Relaxed structures: PdCoO2 on Ga2AsSb(001)

The contact is strained to fit the semiconductor's face, in one or more orientations, and the learned potential PET-MAD chose the terminations. DFT then relaxed each cell, with the semiconductor's middle held.

A periodic cell with two interfaces (As24Co45Ga54O93Pd30Sb24), relaxed in r2SCAN:
270
Lattice="-8.3514 0 0 -4.1757 -12.5271 0 -2.7801 1.8221 40.681" pbc="T T T"
Ga -10.439 -10.439 0
Ga -6.264 -10.439 0
Ga -6.264 -6.264 0
Ga -2.088 -6.264 0
Ga -6.264 -2.088 0
Ga -2.088 -2.088 0
Sb -8.351 -10.439 1.579
Sb -4.176 -10.439 1.579
Sb -8.351 -6.264 1.579
Sb -4.176 -6.264 1.579
Sb -8.351 -2.088 1.579
Sb -4.176 -2.088 1.579
Ga -8.351 -8.351 3.158
Ga -4.176 -8.351 3.158
Ga -8.351 -4.176 3.158
Ga -4.176 -4.176 3.158
Ga -8.351 0 3.158
Ga -4.176 0 3.158
As -10.439 -8.351 4.531
As -6.264 -8.351 4.531
As -6.264 -4.176 4.531
As -2.088 -4.176 4.531
As -6.264 0 4.531
As -2.088 0 4.531
Ga -10.48 -10.438 5.928
Ga -6.29 -10.444 5.901
Ga -10.445 -6.271 5.916
Ga -6.269 -6.261 5.882
Ga -6.257 -2.084 5.893
Ga -2.085 -2.076 5.894
Sb -8.377 -10.472 7.492
Sb -4.242 -10.491 7.528
Sb -8.326 -6.27 7.501
Sb -4.203 -6.281 7.507
Sb -8.342 -2.032 7.481
Sb -4.167 -2.04 7.474
Ga -8.244 -8.385 9.045
Ga -8.066 -4.129 8.981
Ga -3.841 -4.149 8.957
Ga -4.323 -8.383 9.063
Ga -4.295 0.009 9.131
Ga -8.464 -0.027 9.182
As -10.457 -8.329 10.3
As -10.156 -4.197 10.367
O -4.807 -3.838 10.505
As -2.266 -0.213 10.541
As -6.371 0.278 10.514
As -6.295 -8.498 10.598
As -6.524 -4.012 10.909
Ga -10.377 -6.272 11.54
Ga -6.375 -6.359 11.953
Ga -2.576 -2.53 11.965
Ga -6.437 -1.669 11.985
Ga -6.341 -10.751 12.069
Ga -10.505 -9.886 12.152
O -5.012 -6.388 13.339
O -7.666 -11.324 13.443
O -5 -11.329 13.433
O -11.825 -8.973 13.386
O -9.183 -8.973 13.401
O -10.486 -6.38 13.364
O -7.665 -6.409 13.379
O -3.485 -3.724 13.376
O -7.661 -1.41 13.428
O -5.023 -1.426 13.357
O -10.505 -11.29 13.469
O -6.332 -8.994 13.499
O -6.318 -3.879 13.547
O -9.107 -3.837 13.503
O -2.158 -1.45 13.461
Co -7.718 -8.068 14.41
Co -4.941 -8.057 14.388
Co -10.504 -8.045 14.417
Co -9.094 -5.501 14.408
Co -3.546 -5.498 14.357
Co -4.931 -3.014 14.438
Co -9.109 -0.521 14.408
Co -3.547 -0.519 14.405
Co -11.914 -10.526 14.479
Co -9.098 -10.528 14.486
Co -6.318 -5.514 14.486
Co -10.477 -3.028 14.515
Co -7.71 -3.04 14.472
Co -6.326 -0.512 14.466
Co -6.329 -10.535 14.572
O -9.105 -7.182 15.342
O -11.909 -7.146 15.313
O -10.51 -9.678 15.414
O -7.739 -9.667 15.438
O -4.916 -9.656 15.429
O -6.324 -7.232 15.36
O -10.507 -4.723 15.366
O -7.73 -4.692 15.413
O -4.889 -4.677 15.374
O -6.309 -2.158 15.408
O -9.084 -2.142 15.412
O -3.558 -2.132 15.389
O -7.742 0.33 15.386
O -4.913 0.33 15.382
O -2.155 0.268 15.391
Pd -10.508 -9.68 17.415
Pd -7.731 -9.677 17.429
Pd -4.926 -9.67 17.424
Pd -11.901 -7.168 17.363
Pd -9.109 -7.188 17.377
Pd -6.328 -7.213 17.387
Pd -10.503 -4.706 17.387
Pd -7.726 -4.691 17.411
Pd -4.919 -4.684 17.39
Pd -9.098 -2.162 17.409
Pd -6.32 -2.168 17.405
Pd -3.553 -2.159 17.396
Pd -7.73 0.331 17.4
Pd -4.928 0.331 17.398
Pd -2.155 0.297 17.402
O -10.505 -9.688 19.409
O -7.721 -9.689 19.416
O -4.938 -9.689 19.413
O -11.897 -7.191 19.386
O -9.112 -7.191 19.393
O -6.331 -7.192 19.398
O -10.503 -4.688 19.392
O -7.721 -4.69 19.404
O -4.939 -4.688 19.393
O -9.113 -2.188 19.401
O -6.33 -2.187 19.399
O -3.545 -2.187 19.393
O -7.721 0.33 19.396
O -4.938 0.331 19.394
O -2.153 0.329 19.397
Co -3.545 -3.838 20.35
Co -7.721 -1.331 20.348
Co -4.937 -1.331 20.344
Co -2.154 -1.332 20.347
Co -13.288 -11.348 20.354
Co -10.505 -11.347 20.353
Co -7.721 -11.348 20.353
Co -11.896 -8.839 20.363
Co -9.113 -8.839 20.365
Co -6.329 -8.84 20.368
Co -10.505 -6.341 20.352
Co -7.722 -6.342 20.359
Co -4.936 -6.341 20.352
Co -9.114 -3.839 20.356
Co -6.329 -3.838 20.355
O -11.896 -10.498 21.313
O -9.113 -10.498 21.311
O -6.329 -10.501 21.309
O -10.506 -7.989 21.323
O -7.722 -7.99 21.329
O -4.935 -7.989 21.323
O -11.897 -5.491 21.308
O -9.115 -5.492 21.314
O -6.328 -5.491 21.312
O -10.507 -2.988 21.31
O -7.722 -2.987 21.309
O -4.936 -2.986 21.304
O -9.113 -0.479 21.293
O -6.328 -0.477 21.292
O -3.546 -0.478 21.291
Pd -11.884 -10.5 23.312
Pd -9.108 -10.466 23.307
Pd -6.33 -10.5 23.303
Pd -10.511 -7.999 23.337
Pd -7.709 -7.985 23.344
Pd -4.939 -7.984 23.335
Pd -11.888 -5.512 23.31
Pd -9.119 -5.495 23.319
Pd -6.34 -5.512 23.313
Pd -10.522 -3.002 23.318
Pd -7.715 -3.002 23.31
Pd -4.939 -2.983 23.306
Pd -9.106 -0.504 23.284
Pd -6.343 -0.499 23.283
Pd -3.536 -0.505 23.28
O -11.873 -10.507 25.312
O -6.326 -10.499 25.292
O -9.105 -10.448 25.302
O -11.891 -5.524 25.316
O -9.121 -5.497 25.324
O -6.343 -5.527 25.319
O -10.54 -3.009 25.329
O -7.704 -3.013 25.313
O -4.942 -2.963 25.314
O -9.1 -0.521 25.264
O -6.351 -0.514 25.265
O -3.527 -0.524 25.261
O -10.515 -8.008 25.357
O -7.696 -7.984 25.366
O -4.944 -7.974 25.358
Co -4.925 0.372 26.147
Co -13.282 -9.661 26.242
Co -4.948 -4.632 26.17
Co -9.115 -2.149 26.23
Co -7.709 0.343 26.217
Co -2.161 0.354 26.189
Co -10.5 -9.677 26.303
Co -7.7 -9.682 26.285
Co -11.877 -7.146 26.32
Co -9.117 -7.137 26.305
Co -6.338 -7.145 26.333
Co -10.523 -4.67 26.273
Co -7.709 -4.653 26.258
Co -6.338 -2.131 26.277
Co -3.557 -2.124 26.295
O -3.542 1.156 27.136
O -6.258 -3.816 27.236
O -10.427 -1.253 27.234
O -7.814 -1.259 27.246
O -4.979 -1.189 27.21
O -6.291 1.134 27.204
O -11.977 -8.798 27.287
O -9.097 -8.828 27.297
O -6.232 -8.797 27.29
O -10.45 -6.27 27.286
O -7.827 -6.225 27.344
O -9.111 -3.861 27.269
O -3.633 -3.824 27.256
O -9.113 1.109 27.253
O -4.915 -6.382 27.512
Ga -9.192 -0.338 28.568
Ga -13.261 -8.16 28.703
Ga -8.936 -5.075 28.742
Ga -4.796 -4.527 28.718
Ga -5.264 0.103 28.788
Ga -9.058 -9.148 29.183
O -8.833 -10.891 29.561
O -4.285 -1.107 29.808
Sb -11.246 -8.528 30.44
Sb -11.025 -4.548 30.352
Sb -6.898 -4.485 30.351
Sb -7.274 -0.254 30.427
Sb -6.902 -8.464 30.454
Sb -10.999 -0.337 30.499
Ga -6.989 -10.648 31.937
Ga -6.931 -2.349 31.932
Ga -11.29 -10.676 31.967
Ga -10.924 -2.445 32.008
Ga -11.123 -6.51 32.066
Ga -6.908 -6.459 32.084
As -9.113 -10.703 33.301
As -4.796 -2.359 33.289
As -13.296 -10.694 33.425
As -9.023 -6.536 33.421
As -13.193 -6.497 33.456
As -8.935 -2.422 33.452
Ga -9.045 -8.659 34.746
Ga -4.864 -0.263 34.708
Ga -13.223 -8.613 34.783
Ga -9.034 -4.483 34.803
Ga -4.864 -4.383 34.761
Ga -9.042 -0.273 34.764
Sb -11.132 -8.617 36.355
Sb -6.956 -8.617 36.355
Sb -11.132 -4.441 36.355
Sb -6.956 -4.441 36.355
Sb -11.132 -0.266 36.355
Sb -6.956 -0.266 36.355
Ga -11.132 -10.705 37.933
Ga -6.956 -10.705 37.933
Ga -11.132 -6.529 37.933
Ga -6.956 -6.529 37.933
Ga -11.132 -2.354 37.933
Ga -6.956 -2.354 37.933
As -13.219 -10.705 39.307
As -9.044 -10.705 39.307
As -13.219 -6.529 39.307
As -9.044 -6.529 39.307
As -9.044 -2.354 39.307
As -4.868 -2.354 39.307

A periodic cell with two interfaces (As20Co36Ga45O75Pd24Sb20), relaxed in r2SCAN:
220
Lattice="4.1757 4.1757 0 -12.5272 8.3514 0 -2.5206 4.8305 40.4385" pbc="T T T"
Ga -2.088 2.088 0
Ga 2.088 2.088 0
Ga -6.264 6.264 0
Ga -2.088 6.264 0
Ga -6.264 10.439 0
Sb 0 2.088 1.579
Sb -8.351 6.264 1.579
Sb -4.176 6.264 1.579
Sb 0 6.264 1.579
Sb -8.351 10.439 1.579
Ga -4.176 4.176 3.158
Ga 0 4.176 3.158
Ga -8.351 8.351 3.158
Ga -4.176 8.351 3.158
Ga -8.351 12.527 3.158
As -2.088 4.176 4.531
As 2.088 4.176 4.531
As -10.439 8.351 4.531
As -6.264 8.351 4.531
As -2.088 8.351 4.531
Ga -2.036 2.087 5.948
Ga -6.239 6.271 5.91
Ga -2.09 6.25 5.907
Ga -10.5 10.442 5.925
Ga -6.267 10.434 5.896
Sb -0.007 6.229 7.455
Sb -8.344 6.264 7.461
Sb -4.169 6.294 7.504
Sb -8.355 10.414 7.452
Sb 0.018 2.283 7.569
Ga -8.253 12.567 8.921
Ga -4.279 4.155 9.023
Ga -8.332 8.328 9.07
Ga -4.15 8.401 9.104
Ga 0.015 4.54 9.515
As -2.268 4.039 10.383
As -10.433 8.195 10.418
As -6.248 8.349 10.449
As -10.186 12.52 10.435
As -2.111 8.406 10.518
O -0.009 5.891 10.966
Ga -1.765 6.129 11.514
Ga -10.4 10.378 11.506
Ga 1.645 6.187 11.848
Ga -6.094 6.33 11.922
Ga -6.388 10.286 12.035
O -1.18 2.736 13.327
O -1.814 5.684 13.345
O -4.684 6.305 13.296
O -7.913 9.852 13.266
O -10.803 10.473 13.306
O 1.066 4.986 13.375
O -7.294 6.938 13.368
O 0.308 7.647 13.415
O -5.296 9.181 13.361
O -5.956 11.742 13.381
O -8.715 12.541 13.401
O -2.475 8.417 13.456
Co -0.622 4.447 14.268
Co -3.43 5.116 14.294
Co -4.096 7.933 14.322
Co -6.852 8.614 14.341
Co -9.637 9.286 14.293
Co -12.47 9.973 14.293
Co -10.324 12.112 14.308
Co -6.191 5.795 14.438
Co 1.46 6.534 14.415
Co -1.317 7.236 14.362
Co -4.775 10.679 14.389
Co -7.571 11.408 14.358
O -2.222 4.014 15.24
O -2.979 6.747 15.244
O -8.472 8.148 15.248
O -11.234 8.856 15.24
O -9.197 10.888 15.231
O -11.997 11.63 15.194
O -4.982 4.641 15.292
O -0.17 6.015 15.269
O -5.709 7.458 15.283
O -3.625 9.495 15.314
O -6.394 10.21 15.295
O -9.849 13.683 15.272
Pd -2.226 3.992 17.24
Pd -2.962 6.752 17.249
Pd -11.245 8.844 17.239
Pd -9.195 10.9 17.235
Pd -11.992 11.628 17.208
Pd -0.161 6.026 17.253
Pd -5.715 7.455 17.275
Pd -8.485 8.145 17.255
Pd -0.814 8.823 17.277
Pd -3.626 9.508 17.293
Pd -6.397 10.212 17.278
Pd -9.851 13.683 17.252
O -2.233 3.959 19.24
O -0.143 6.051 19.246
O -9.185 10.917 19.235
O -11.976 11.615 19.219
O -7.098 13.002 19.238
O -9.881 13.701 19.242
O -2.934 6.748 19.254
O -5.713 7.44 19.273
O -8.491 8.131 19.255
O -0.841 8.833 19.266
O -3.625 9.528 19.28
O -6.403 10.22 19.268
Co -1.058 2.788 20.167
Co 1.028 4.875 20.165
Co -1.757 5.572 20.174
Co -4.54 6.269 20.197
Co -7.326 6.966 20.201
Co 0.333 7.66 20.182
Co -2.454 8.355 20.196
Co -5.238 9.053 20.206
Co -8.022 9.749 20.184
Co -10.805 10.445 20.161
Co -5.933 11.837 20.185
Co -8.714 12.531 20.171
O -0.584 4.4 21.092
O -3.367 5.096 21.118
O -6.155 5.794 21.131
O 1.506 6.487 21.111
O -1.279 7.181 21.109
O -4.066 7.879 21.136
O -6.858 8.581 21.132
O -9.64 9.28 21.103
O -12.414 9.971 21.106
O -4.765 10.67 21.136
O -7.548 11.363 21.115
O -10.332 12.055 21.088
Pd -0.617 4.411 23.076
Pd -3.381 5.104 23.111
Pd 1.525 6.504 23.11
Pd -1.288 7.207 23.091
Pd -4.082 7.888 23.129
Pd -6.868 8.595 23.123
Pd -9.662 9.271 23.089
Pd -1.997 9.996 23.117
Pd -4.77 10.654 23.129
Pd -7.514 11.351 23.109
Pd -10.322 12.095 23.073
Pd -8.246 14.118 23.106
O -0.626 4.419 25.062
O -3.4 5.115 25.124
O 1.543 6.514 25.134
O -1.297 7.219 25.081
O -4.111 7.902 25.145
O -6.88 8.609 25.142
O -9.671 9.263 25.085
O -2.017 10.004 25.117
O -4.783 10.633 25.148
O -7.503 11.354 25.118
O -10.312 12.106 25.06
O -8.256 14.097 25.13
Co -9.189 10.888 25.94
Co -11.931 11.579 25.944
Co -2.203 3.965 26.041
Co -0.116 6.03 25.968
Co -2.917 6.741 26.02
Co -5.742 7.421 26.029
Co -8.499 8.113 26.022
Co -0.846 8.818 26.024
Co -3.585 9.497 26.086
Co -6.401 10.198 26.083
Co -7.058 12.985 26.071
Co -9.852 13.663 26.085
O -10.755 10.46 26.927
O -1.668 5.621 27.027
O -4.535 6.321 27.046
O 0.217 7.618 27.044
O -2.377 8.288 27.017
O -3.231 11.115 27.028
O -13.484 11.282 27.027
O -11.542 13.141 26.959
O -8.073 9.792 27.054
O -5.82 11.763 27.063
O -8.694 12.416 27.057
O -5.048 9.086 27.379
Ga -1.122 7.042 28.333
Ga -4.755 10.824 28.439
Ga -8.731 11.067 28.439
Ga -12.684 12.485 28.36
Ga -4.789 7.403 28.596
O -0.091 5.754 29.311
O -12.42 11.224 29.65
Sb -10.711 14.999 29.905
Sb -6.864 6.943 30.12
Sb -6.747 11.053 30.189
Sb -2.789 7.049 30.269
Sb -10.577 11.08 30.368
Ga -2.642 4.636 31.575
Ga -6.766 8.983 31.789
Ga -2.542 9.103 31.838
Ga -6.633 13.105 31.836
Ga -10.731 13.271 31.87
As -12.988 13.174 33.021
As -0.44 9.004 33.137
As -8.772 8.979 33.218
As -4.654 9.02 33.15
As -8.695 13.214 33.232
Ga -4.605 6.912 34.528
Ga -0.446 6.882 34.494
Ga -8.773 15.347 34.53
Ga -8.78 11.1 34.56
Ga -4.614 11.067 34.568
Sb -2.521 6.918 36.112
Sb -10.872 11.094 36.112
Sb -6.696 11.094 36.112
Sb -2.521 11.094 36.112
Sb -10.872 15.27 36.112
Ga -2.521 4.831 37.691
Ga -6.696 9.006 37.691
Ga -2.521 9.006 37.691
Ga -10.872 13.182 37.691
Ga -6.696 13.182 37.691
As -8.784 9.006 39.064
As -4.609 9.006 39.064
As -0.433 9.006 39.064
As -12.96 13.182 39.064
As -8.784 13.182 39.064
